Relaxed crystal structures

YCoBH (P4/nmm), relaxed in PBE:
{"group": "P4/nmm", "origin": 2, "cell": {"a": 3.56, "c": 7.425}, "sites": [["Y", "2c", 0.25, 0.25, 0.1844], ["Co", "2b", 0.75, 0.25, 0.5], ["B", "2c", 0.25, 0.25, 0.626], ["H", "2a", 0.75, 0.25, 0]]}

YCoBN (P4/nmm), relaxed in PBE:
{"group": "P4/nmm", "origin": 2, "cell": {"a": 3.485, "c": 7.472}, "sites": [["Y", "2c", 0.25, 0.25, 0.168], ["Co", "2b", 0.75, 0.25, 0.5], ["B", "2c", 0.25, 0.25, 0.6497], ["N", "2c", 0.25, 0.25, 0.8522]]}

Y3Co4B4N3 (I4/mmm), relaxed in PBE:
{"group": "I4/mmm", "cell": {"a": 3.487, "c": 25.186}, "sites": [["Y", "2a", 0, 0, 0], ["Y", "4e", 0, 0, 0.2999], ["Co", "8g", 0, 0.5, 0.1017], ["B", "4e", 0, 0, 0.4409], ["B", "4e", 0, 0, 0.1463], ["N", "2b", 0, 0, 0.5], ["N", "4e", 0, 0, 0.2063]]}
